Relaxed structures from a DFT study of a Si dangling bond (backed by three Si, a model of the Pb1 centre) near the interface of nitrided SiO2 on Si(001)

They can include metastable forms and reference structures, such as a clean host or a free molecule. Learned potentials proposed many of the starting structures, and made any amorphous part.

A periodic cell (H4N9O79Si169, charge -1), relaxed in r2SCAN:
261
Lattice="12.1738 0 0 0 12.1738 0 0.1774 0.0424 29.7856" pbc="T T T"
O 0.818 5.768 0.16
O 4.85 9.835 0.186
O 7.211 2.57 0.327
Si 4.25 5.446 0.293
Si 10.692 11.715 0.345
Si 1.612 0.285 0.384
Si 8.75 3.048 0.571
O 1.37 3.406 0.626
Si 10.775 7.857 0.607
Si 6.343 10.365 0.626
Si 5.746 1.953 0.692
Si 8.486 6.996 0.743
Si 3.417 9.224 0.752
Si 0.114 6.334 1.559
Si 9.787 1.258 1.743
Si 1.437 2.224 1.746
Si 4.795 3.762 1.829
Si 3.763 7.179 1.812
Si 10.941 9.863 1.815
Si 8.593 4.964 1.899
Si 7.332 8.638 1.915
Si 6.079 0.049 2.005
Si 2.416 10.913 1.97
Si 11.65 1.853 3.093
Si 10.56 5.441 3.081
Si 1.865 6.766 3.125
Si 8.01 0.615 3.217
Si 3.108 2.977 3.246
Si 6.691 4.316 3.171
Si 5.514 7.898 3.216
Si 9.155 9.28 3.247
Si 0.589 10.301 3.255
Si 4.227 11.635 3.309
Si 9.852 7.323 4.446
Si 0.03 0.033 4.527
Si 7.359 2.483 4.521
Si 11.047 3.652 4.52
Si 2.428 4.882 4.478
Si 6.136 6.103 4.587
Si 1.241 8.5 4.591
Si 4.886 9.743 4.559
Si 3.688 1.247 4.689
Si 8.569 11.027 4.658
Si 5.564 1.856 5.947
Si 9.192 3.081 5.88
Si 0.659 4.28 5.907
Si 4.263 5.487 5.879
Si 8.013 6.719 5.86
Si 11.591 7.921 5.924
Si 3.075 9.133 5.929
Si 6.709 10.372 5.933
Si 1.83 0.619 5.957
Si 10.421 11.616 5.957
Si 6.132 0.019 7.303
Si 9.792 1.271 7.282
Si 1.252 2.471 7.291
Si 4.91 3.69 7.274
Si 8.591 4.909 7.258
Si 12.212 6.1 7.277
Si 3.684 7.3 7.276
Si 7.366 8.531 7.252
Si 11.007 9.755 7.288
Si 2.462 10.955 7.29
Si 7.973 0.627 8.635
Si 3.086 3.071 8.644
Si 6.744 4.313 8.621
Si 10.398 5.514 8.646
Si 1.862 6.707 8.649
Si 5.529 7.915 8.617
Si 9.171 9.152 8.637
Si 4.291 11.58 8.641
Si 11.608 1.871 8.654
Si 0.658 10.336 8.66
Si 12.224 0.014 9.979
Si 3.675 1.233 9.989
Si 7.358 2.468 9.961
Si 11.019 3.705 10.006
Si 2.497 4.902 10.025
Si 6.142 6.124 10.021
Si 9.778 7.335 10.019
Si 1.25 8.513 10.038
Si 4.893 9.736 9.988
Si 8.566 10.971 9.999
Si 5.52 1.856 11.298
Si 9.182 3.095 11.323
Si 6.721 10.348 11.334
Si 10.413 11.571 11.336
Si 1.861 0.607 11.364
Si 0.672 4.288 11.381
Si 4.318 5.544 11.405
Si 7.963 6.723 11.399
Si 11.59 7.931 11.407
Si 3.077 9.129 11.393
Si 9.828 1.262 12.623
Si 6.072 12.187 12.636
Si 1.3 2.445 12.715
Si 4.976 3.679 12.681
Si 8.577 4.874 12.746
Si 7.331 8.556 12.748
Si 2.413 10.943 12.75
Si 12.207 6.094 12.758
Si 3.701 7.36 12.829
Si 10.987 9.779 12.762
Si 7.95 0.665 13.857
Si 11.637 1.819 14.044
Si 3.177 3.059 14.019
Si 4.259 11.562 14.041
Si 6.76 4.254 14.115
Si 10.406 5.42 14.128
Si 1.817 6.737 14.149
Si 9.149 9.186 14.102
Si 5.557 7.982 14.201
Si 0.602 10.359 14.196
Si 8.517 11.136 15.311
Si 3.745 1.233 15.384
Si 7.399 2.364 15.366
Si 2.513 4.845 15.371
Si 9.778 7.291 15.38
Si 12.176 0.054 15.533
Si 11.032 3.571 15.496
Si 6.153 6.05 15.502
Si 1.171 8.527 15.602
Si 4.949 9.888 15.557
Si 5.743 1.287 16.629
Si 1.855 0.922 16.742
Si 9.355 2.416 16.68
Si 0.869 3.873 16.713
Si 4.159 5.824 16.732
Si 7.922 6.974 16.73
Si 6.608 11.229 16.701
Si 10.103 12.181 16.699
Si 3.176 8.896 16.811
Si 11.368 8.073 16.891
O 3.696 7.362 17.039
O 7.243 8.492 17.022
H 10.782 9.441 16.953
O 1.379 2.409 17.288
H 5.569 1.845 17.997
O 0.715 4.893 17.975
O 2.322 12.158 18.01
O 9.012 3.218 18.118
O 4.22 5.17 18.232
N 9.951 11.346 18.251
O 0.407 10.484 18.39
N 7.173 10.806 18.366
Si 7.033 9.102 18.526
N 2.999 9.493 18.455
Si 1.947 10.803 18.826
Si 8.402 6.687 19.028
O 5.559 8.726 19.036
Si 8.464 11.667 19.107
Si 11.183 7.47 19.248
Si 11.189 10.583 19.216
O 8.184 1.096 19.301
O 8.127 8.282 19.421
Si 8.372 2.699 19.519
Si 0.831 5.226 19.551
O 7.133 5.845 19.555
Si 4.062 8.744 19.62
Si 3.8 5.596 19.746
N 9.94 6.207 19.685
O 0.42 6.795 19.737
O 6.895 3.291 19.893
O 3.698 7.199 19.96
O 2.332 4.982 20.091
N 10.961 9.022 20.058
O 11.873 4.344 20.303
O 1.96 11.046 20.422
O 11.328 11.708 20.399
Si 6.537 4.734 20.557
O 8.751 11.148 20.622
Si 10.355 4.799 20.716
O 4.938 4.928 20.689
N 9.383 3.3 20.807
O 4.041 9.634 20.98
Si 10.078 11.674 21.435
Si 2.91 10.591 21.651
Si 10.733 9.015 21.799
O 7.331 4.991 21.948
O 9.813 0.899 22.099
Si 9.295 2.401 22.324
O 10.48 5.34 22.259
O 9.424 8.188 22.253
O 3.468 11.956 22.304
O 10.48 10.497 22.437
O 12.039 8.474 22.591
O 2.156 9.72 22.768
O 7.831 2.237 23.04
O 5.834 0.506 23.093
O 10.372 3.008 23.348
Si 7.041 5.641 23.402
O 5.444 5.529 23.482
O 7.433 7.206 23.549
Si 4.294 0.326 23.572
O 0.419 4.435 23.618
Si 10.985 4.486 23.551
Si 0.943 9.11 23.626
Si 8.741 8.159 23.736
Si 6.975 1.226 24.001
O 2.892 5.239 24.012
O 3.845 1.781 24.16
O 8.386 9.642 24.314
O 7.79 4.767 24.54
O 7.918 0.069 24.57
O 1.431 7.913 24.591
O 0.36 10.275 24.569
Si 1.57 4.638 24.73
Si 4.365 5.433 24.654
H 9.666 7.52 24.664
O 4.132 11.401 24.748
O 10.367 5.031 24.934
O 10.282 11.441 25.092
O 6.173 1.954 25.245
Si 8.726 10.99 25.168
Si 4.615 2.46 25.455
O 4.66 4.082 25.495
O 4.507 6.796 25.509
O 1.876 3.296 25.561
Si 8.965 4.63 25.658
Si 11.657 10.917 25.753
O 1.089 5.66 25.861
O 5.342 9.398 25.884
Si 0.894 7.232 25.963
O 11.495 7.45 26.214
Si 4.341 10.659 26.157
O 9.044 3.132 26.262
Si 5.251 7.872 26.472
O 0.345 12.057 26.494
O 2.959 10.018 26.728
O 8.354 10.765 26.72
O 6.735 7.375 26.79
N 3.762 2.045 26.908
O 8.695 5.649 26.857
O 11.259 9.88 26.917
Si 2.281 2.948 27.102
O 1.685 7.794 27.236
O 9.207 8.197 27.22
Si 10.803 8.398 27.321
O 4.847 11.754 27.254
O 10.782 1.48 27.484
Si 8.137 7.017 27.487
Si 9.38 2.259 27.601
O 1.141 2.02 27.737
Si 12.234 0.845 27.774
O 4.286 7.983 27.764
Si 2.853 8.752 27.752
N 8.217 1.044 27.87
H 7.252 1.353 27.887
Si 4.205 0.852 28.063
O 2.329 4.253 28.058
Si 8.428 11.546 28.142
O 9.519 3.311 28.842
O 11.322 8.07 28.798
O 9.853 11.318 28.907
O 2.939 0.412 28.978
O 5.347 1.477 29.02
O 7.279 10.848 29.038
O 7.955 6.82 29.06
O 2.55 9.187 29.26
N 0.204 0.103 29.353
Si 2.225 4.732 29.647

A periodic cell (H4N9O79Si169, charge +1), relaxed in r2SCAN:
261
Lattice="12.1738 0 0 0 12.1738 0 0.1774 0.0424 29.7856" pbc="T T T"
O 0.661 5.773 0.096
O 4.857 9.85 0.164
O 7.204 2.602 0.316
Si 10.688 11.727 0.325
Si 1.603 0.286 0.353
Si 5.793 1.877 0.644
Si 8.762 3.05 0.552
O 1.115 3.393 0.647
Si 10.745 7.903 0.586
Si 6.36 10.368 0.598
Si 8.472 6.997 0.718
Si 3.395 9.325 0.698
Si 3.763 5.323 0.912
Si 0.025 6.344 1.549
Si 9.786 1.26 1.73
Si 1.36 2.191 1.742
Si 10.932 9.886 1.807
Si 4.908 3.637 1.93
Si 8.614 4.968 1.877
Si 3.775 7.372 1.912
Si 7.352 8.654 1.899
Si 6.11 0.028 2.008
Si 2.408 10.955 1.97
Si 11.623 1.821 3.122
Si 10.547 5.439 3.1
Si 1.808 6.713 3.109
Si 8.03 0.618 3.222
Si 3.029 2.979 3.239
Si 6.768 4.335 3.225
Si 9.165 9.289 3.25
Si 0.587 10.3 3.241
Si 5.588 7.934 3.273
Si 4.24 11.643 3.298
Si 9.851 7.329 4.449
Si 0.029 0.013 4.544
Si 7.385 2.471 4.546
Si 11.054 3.646 4.527
Si 2.424 4.88 4.503
Si 6.152 6.109 4.62
Si 1.262 8.511 4.58
Si 4.901 9.774 4.585
Si 3.706 1.253 4.678
Si 8.578 11.029 4.666
Si 9.211 3.08 5.903
Si 0.653 4.275 5.928
Si 4.27 5.492 5.893
Si 8.031 6.727 5.885
Si 11.605 7.908 5.915
Si 3.09 9.133 5.932
Si 1.833 0.63 5.95
Si 5.572 1.868 5.953
Si 6.728 10.386 5.953
Si 10.425 11.608 5.973
Si 6.137 0.029 7.313
Si 9.806 1.268 7.296
Si 1.261 2.468 7.302
Si 4.913 3.692 7.285
Si 8.602 4.909 7.273
Si 0.046 6.103 7.288
Si 3.69 7.305 7.287
Si 7.375 8.538 7.267
Si 11.026 9.749 7.29
Si 2.475 10.963 7.285
Si 7.982 0.633 8.644
Si 6.751 4.316 8.63
Si 5.537 7.916 8.627
Si 9.188 9.148 8.643
Si 4.3 11.582 8.646
Si 11.618 1.869 8.667
Si 3.092 3.072 8.655
Si 10.407 5.517 8.659
Si 1.869 6.71 8.659
Si 0.672 10.343 8.661
Si 0.061 0.014 9.988
Si 3.682 1.233 9.996
Si 7.365 2.471 9.969
Si 11.031 3.706 10.013
Si 2.505 4.904 10.034
Si 6.149 6.125 10.029
Si 9.787 7.336 10.03
Si 1.263 8.52 10.042
Si 4.901 9.738 9.993
Si 8.579 10.972 10.001
Si 5.527 1.857 11.303
Si 9.19 3.098 11.328
Si 6.732 10.347 11.334
Si 10.422 11.572 11.341
Si 1.87 0.607 11.371
Si 0.681 4.29 11.389
Si 4.325 5.546 11.412
Si 7.97 6.724 11.406
Si 11.601 7.937 11.412
Si 3.086 9.131 11.4
Si 9.838 1.264 12.626
Si 6.082 12.186 12.637
Si 1.309 2.447 12.72
Si 4.984 3.679 12.685
Si 8.586 4.876 12.75
Si 12.218 6.098 12.761
Si 3.71 7.362 12.835
Si 7.339 8.557 12.752
Si 10.996 9.782 12.768
Si 2.423 10.944 12.755
Si 7.958 0.666 13.857
Si 11.646 1.82 14.047
Si 3.186 3.059 14.023
Si 4.27 11.562 14.043
Si 6.769 4.255 14.117
Si 10.415 5.423 14.129
Si 9.157 9.188 14.105
Si 1.827 6.738 14.153
Si 5.566 7.984 14.204
Si 0.611 10.361 14.201
Si 8.525 11.138 15.311
Si 3.755 1.233 15.386
Si 7.408 2.364 15.364
Si 2.522 4.846 15.372
Si 9.787 7.293 15.38
Si 12.185 0.056 15.536
Si 11.042 3.573 15.495
Si 6.163 6.051 15.501
Si 1.179 8.528 15.603
Si 4.958 9.889 15.559
Si 5.754 1.289 16.63
Si 1.864 0.922 16.746
Si 9.364 2.418 16.678
Si 0.879 3.874 16.715
Si 4.169 5.823 16.733
Si 7.93 6.976 16.729
Si 6.616 11.231 16.701
Si 10.111 12.182 16.7
Si 3.184 8.896 16.811
Si 11.377 8.075 16.889
H 10.789 9.443 16.941
O 3.708 7.362 17.03
O 7.249 8.492 17.016
O 1.39 2.41 17.285
H 5.58 1.854 17.994
O 0.722 4.896 17.972
O 2.33 12.155 18.01
O 9.018 3.221 18.111
O 4.229 5.169 18.229
N 9.957 11.346 18.247
O 0.411 10.484 18.381
N 7.18 10.806 18.361
Si 7.038 9.101 18.523
N 3.005 9.491 18.453
Si 1.951 10.799 18.822
Si 8.409 6.688 19.025
O 5.565 8.725 19.032
Si 8.469 11.667 19.104
Si 11.192 7.469 19.244
Si 11.196 10.585 19.212
O 8.191 1.096 19.293
O 8.135 8.283 19.416
Si 8.377 2.699 19.51
Si 0.839 5.227 19.55
O 7.141 5.845 19.55
Si 4.069 8.741 19.617
Si 3.806 5.594 19.745
N 9.948 6.207 19.676
O 0.428 6.796 19.736
O 6.902 3.289 19.887
O 3.704 7.197 19.957
O 2.339 4.979 20.091
N 10.967 9.023 20.053
O 11.881 4.345 20.301
O 1.955 11.033 20.42
O 11.333 11.708 20.397
Si 6.542 4.732 20.547
O 8.755 11.149 20.619
Si 10.361 4.799 20.703
O 4.945 4.927 20.689
N 9.39 3.299 20.799
O 4.046 9.63 20.979
Si 10.082 11.674 21.43
Si 2.911 10.581 21.642
Si 10.734 9.014 21.788
O 7.336 4.99 21.942
O 9.814 0.895 22.105
O 10.479 5.343 22.249
O 9.427 8.182 22.246
Si 9.301 2.402 22.311
O 3.462 11.951 22.298
O 10.481 10.494 22.434
O 12.037 8.468 22.587
O 2.165 9.713 22.772
O 7.834 2.247 23.032
O 5.833 0.518 23.08
O 10.366 3.011 23.35
Si 7.04 5.647 23.386
Si 10.979 4.488 23.535
O 5.442 5.524 23.475
O 7.421 7.215 23.541
Si 4.295 0.325 23.552
O 0.414 4.432 23.614
Si 0.943 9.106 23.612
Si 8.733 8.162 23.719
Si 6.978 1.235 23.98
O 2.885 5.238 24.006
O 3.839 1.776 24.157
O 8.383 9.648 24.297
O 7.782 4.786 24.544
O 7.908 0.077 24.57
Si 4.36 5.429 24.636
O 1.42 7.91 24.593
O 0.362 10.27 24.564
Si 1.561 4.643 24.717
H 9.642 7.527 24.668
O 4.15 11.4 24.738
O 10.37 5.041 24.924
Si 8.725 10.995 25.142
O 10.279 11.457 25.084
O 6.178 1.96 25.238
Si 4.621 2.462 25.43
O 4.647 4.084 25.499
O 4.495 6.787 25.506
O 1.872 3.304 25.566
Si 8.969 4.642 25.64
Si 11.653 10.92 25.731
O 1.085 5.651 25.868
O 5.353 9.383 25.891
Si 0.881 7.225 25.953
Si 4.351 10.646 26.132
O 9.041 3.14 26.246
O 11.485 7.443 26.227
Si 5.253 7.856 26.458
O 0.348 12.058 26.483
O 2.972 9.994 26.707
O 8.351 10.757 26.699
O 6.728 7.346 26.792
N 3.768 2.044 26.899
O 8.712 5.644 26.865
O 11.243 9.889 26.902
Si 2.289 2.928 27.081
O 1.682 7.77 27.236
O 4.845 11.736 27.247
O 9.201 8.195 27.275
Si 10.799 8.41 27.316
O 10.793 1.498 27.482
Si 8.134 7.002 27.485
Si 9.385 2.268 27.572
H 7.264 1.327 27.65
O 1.15 2.024 27.749
Si 2.857 8.728 27.72
Si 12.236 0.846 27.753
N 8.221 1.049 27.833
O 4.287 7.943 27.769
Si 4.199 0.834 28.033
O 2.353 4.228 28.099
Si 8.432 11.549 28.105
O 9.523 3.311 28.828
O 11.342 8.108 28.798
O 9.847 11.338 28.895
O 2.941 0.402 28.965
O 5.333 1.469 29.004
O 7.285 10.854 29.017
O 7.897 6.785 29.061
O 2.545 9.186 29.23
N 0.203 0.103 29.338
Si 1.954 4.659 29.616

A periodic cell (H4N9O79Si169, net moment 1 μB), relaxed in r2SCAN:
261
Lattice="12.1738 0 0 0 12.1738 0 0.1774 0.0424 29.7856" pbc="T T T"
O 0.728 5.77 0.131
O 4.854 9.85 0.17
O 7.215 2.586 0.308
Si 10.69 11.719 0.338
Si 1.605 0.288 0.372
Si 8.762 3.046 0.559
O 1.246 3.399 0.632
Si 3.981 5.384 0.611
Si 10.756 7.882 0.599
Si 6.353 10.366 0.613
Si 5.78 1.912 0.667
Si 8.475 6.995 0.731
Si 3.409 9.283 0.726
Si 0.065 6.343 1.561
Si 9.787 1.258 1.739
Si 1.398 2.209 1.748
Si 10.934 9.875 1.815
Si 4.859 3.67 1.897
Si 8.607 4.964 1.887
Si 3.749 7.303 1.891
Si 7.34 8.645 1.908
Si 6.097 0.037 2.007
Si 2.41 10.937 1.972
Si 11.636 1.841 3.109
Si 10.552 5.443 3.095
Si 1.826 6.758 3.13
Si 8.02 0.618 3.222
Si 3.071 2.976 3.246
Si 6.735 4.326 3.201
Si 5.553 7.922 3.253
Si 9.156 9.286 3.252
Si 0.586 10.303 3.252
Si 4.232 11.643 3.304
Si 0.027 0.026 4.538
Si 7.371 2.476 4.538
Si 11.048 3.651 4.527
Si 2.425 4.886 4.487
Si 9.847 7.329 4.452
Si 6.141 6.106 4.607
Si 1.239 8.509 4.596
Si 4.889 9.763 4.577
Si 3.69 1.25 4.689
Si 8.569 11.029 4.666
Si 9.199 3.082 5.896
Si 0.656 4.28 5.916
Si 4.262 5.491 5.887
Si 8.018 6.724 5.876
Si 11.589 7.92 5.929
Si 3.076 9.136 5.934
Si 6.714 10.382 5.947
Si 1.828 0.623 5.96
Si 5.564 1.863 5.952
Si 10.42 11.614 5.968
Si 6.131 0.027 7.313
Si 9.795 1.271 7.293
Si 1.253 2.472 7.298
Si 4.908 3.693 7.282
Si 8.593 4.91 7.269
Si 12.213 6.103 7.284
Si 3.684 7.304 7.283
Si 7.365 8.536 7.263
Si 11.009 9.755 7.296
Si 2.463 10.959 7.293
Si 7.974 0.632 8.644
Si 6.744 4.316 8.628
Si 5.529 7.917 8.625
Si 9.172 9.153 8.645
Si 4.291 11.583 8.648
Si 11.61 1.872 8.663
Si 3.085 3.073 8.652
Si 10.4 5.517 8.655
Si 1.862 6.71 8.656
Si 0.66 10.341 8.665
Si 12.226 0.016 9.986
Si 3.675 1.235 9.996
Si 7.358 2.472 9.969
Si 11.021 3.707 10.013
Si 2.498 4.904 10.032
Si 6.142 6.126 10.028
Si 9.779 7.337 10.027
Si 1.252 8.517 10.043
Si 4.893 9.738 9.993
Si 8.567 10.973 10.006
Si 5.52 1.858 11.304
Si 9.183 3.097 11.329
Si 6.722 10.349 11.339
Si 10.414 11.573 11.342
Si 1.861 0.608 11.37
Si 0.673 4.29 11.387
Si 4.318 5.546 11.411
Si 7.963 6.724 11.405
Si 11.591 7.935 11.412
Si 3.078 9.13 11.399
Si 9.83 1.264 12.628
Si 6.073 12.188 12.64
Si 1.301 2.447 12.721
Si 4.977 3.68 12.686
Si 8.578 4.876 12.751
Si 12.21 6.097 12.762
Si 3.702 7.362 12.834
Si 7.331 8.557 12.752
Si 10.988 9.782 12.768
Si 2.415 10.944 12.755
Si 7.951 0.665 13.86
Si 11.639 1.82 14.049
Si 3.179 3.059 14.024
Si 4.261 11.563 14.046
Si 6.762 4.255 14.118
Si 10.408 5.421 14.131
Si 9.15 9.187 14.106
Si 1.819 6.737 14.153
Si 5.558 7.983 14.205
Si 0.603 10.36 14.201
Si 8.518 11.137 15.314
Si 3.747 1.233 15.389
Si 7.4 2.364 15.368
Si 2.515 4.845 15.374
Si 9.781 7.293 15.381
Si 12.178 0.055 15.538
Si 11.034 3.572 15.499
Si 6.155 6.05 15.504
Si 1.172 8.528 15.604
Si 4.95 9.888 15.56
Si 5.746 1.288 16.633
Si 1.857 0.922 16.748
Si 9.356 2.416 16.681
Si 0.872 3.873 16.717
Si 4.162 5.823 16.735
Si 7.924 6.975 16.73
Si 6.609 11.23 16.705
Si 10.104 12.181 16.702
Si 3.178 8.895 16.813
Si 11.37 8.073 16.892
O 3.699 7.361 17.038
O 7.246 8.492 17.02
H 10.784 9.441 16.951
O 1.382 2.409 17.29
H 5.572 1.85 17.999
O 0.717 4.894 17.977
O 2.324 12.156 18.015
O 9.011 3.217 18.117
O 4.223 5.168 18.233
N 9.952 11.345 18.252
O 0.408 10.483 18.389
N 7.174 10.804 18.367
Si 7.034 9.1 18.526
N 3.001 9.491 18.456
Si 1.947 10.8 18.827
Si 8.403 6.685 19.027
O 5.56 8.721 19.034
Si 8.464 11.665 19.108
Si 11.186 7.467 19.247
Si 11.191 10.582 19.216
O 8.185 1.093 19.301
O 8.129 8.28 19.421
Si 8.372 2.696 19.517
Si 0.833 5.225 19.554
O 7.136 5.841 19.553
Si 4.064 8.74 19.619
Si 3.801 5.593 19.748
N 9.942 6.205 19.681
O 0.422 6.794 19.74
O 6.896 3.287 19.895
O 3.699 7.197 19.961
O 2.334 4.979 20.095
N 10.962 9.021 20.057
O 11.875 4.343 20.305
O 1.956 11.036 20.425
O 11.329 11.706 20.4
Si 6.538 4.731 20.554
O 8.752 11.146 20.623
Si 10.356 4.797 20.71
O 4.94 4.927 20.692
N 9.385 3.297 20.805
O 4.045 9.63 20.98
Si 10.078 11.672 21.435
Si 2.911 10.582 21.649
Si 10.733 9.012 21.794
O 7.334 4.99 21.946
O 9.811 0.894 22.106
Si 9.298 2.4 22.319
O 10.475 5.341 22.255
O 9.425 8.182 22.253
O 3.466 11.948 22.305
O 10.48 10.493 22.438
O 12.038 8.468 22.589
O 2.163 9.709 22.771
O 7.833 2.242 23.039
O 5.835 0.508 23.091
O 10.37 3.008 23.349
Si 7.041 5.643 23.396
Si 10.98 4.486 23.542
O 5.444 5.526 23.479
O 7.427 7.21 23.548
Si 4.296 0.32 23.566
O 0.415 4.435 23.61
Si 0.943 9.104 23.62
Si 8.737 8.161 23.73
Si 6.977 1.23 23.994
O 2.889 5.237 24.004
O 3.843 1.774 24.161
O 8.384 9.646 24.307
O 7.786 4.777 24.545
O 7.912 0.074 24.576
Si 4.361 5.431 24.643
O 1.421 7.91 24.597
O 0.361 10.272 24.562
Si 1.565 4.638 24.717
H 9.654 7.526 24.671
O 4.143 11.395 24.747
O 10.369 5.035 24.929
O 10.281 11.449 25.087
O 6.175 1.959 25.243
Si 8.727 10.993 25.157
Si 4.618 2.46 25.443
O 4.651 4.083 25.497
O 4.499 6.792 25.505
O 1.871 3.293 25.552
Si 8.969 4.634 25.651
Si 11.655 10.914 25.74
O 1.089 5.649 25.861
O 5.352 9.388 25.898
Si 0.887 7.222 25.962
Si 4.347 10.649 26.149
O 11.49 7.435 26.23
O 9.043 3.133 26.254
Si 5.253 7.859 26.466
O 0.35 12.048 26.491
O 2.969 9.995 26.72
O 8.357 10.757 26.712
O 6.731 7.349 26.79
N 3.763 2.045 26.904
O 8.705 5.641 26.866
O 11.247 9.877 26.903
Si 2.278 2.932 27.081
O 1.687 7.772 27.239
O 9.203 8.189 27.259
Si 10.801 8.399 27.323
O 4.843 11.745 27.254
O 10.788 1.481 27.475
Si 8.134 7.003 27.491
Si 9.386 2.26 27.585
O 1.144 2.017 27.737
Si 2.858 8.73 27.74
Si 12.235 0.839 27.763
H 7.256 1.342 27.785
O 4.289 7.949 27.771
N 8.222 1.044 27.853
Si 4.2 0.844 28.051
O 2.324 4.242 28.06
Si 8.433 11.545 28.125
O 9.532 3.307 28.833
O 11.336 8.094 28.803
O 9.853 11.325 28.901
O 2.939 0.411 28.975
O 5.341 1.475 29.011
O 7.285 10.851 29.029
O 7.911 6.794 29.064
O 2.55 9.182 29.247
N 0.203 0.103 29.347
Si 2.069 4.694 29.615
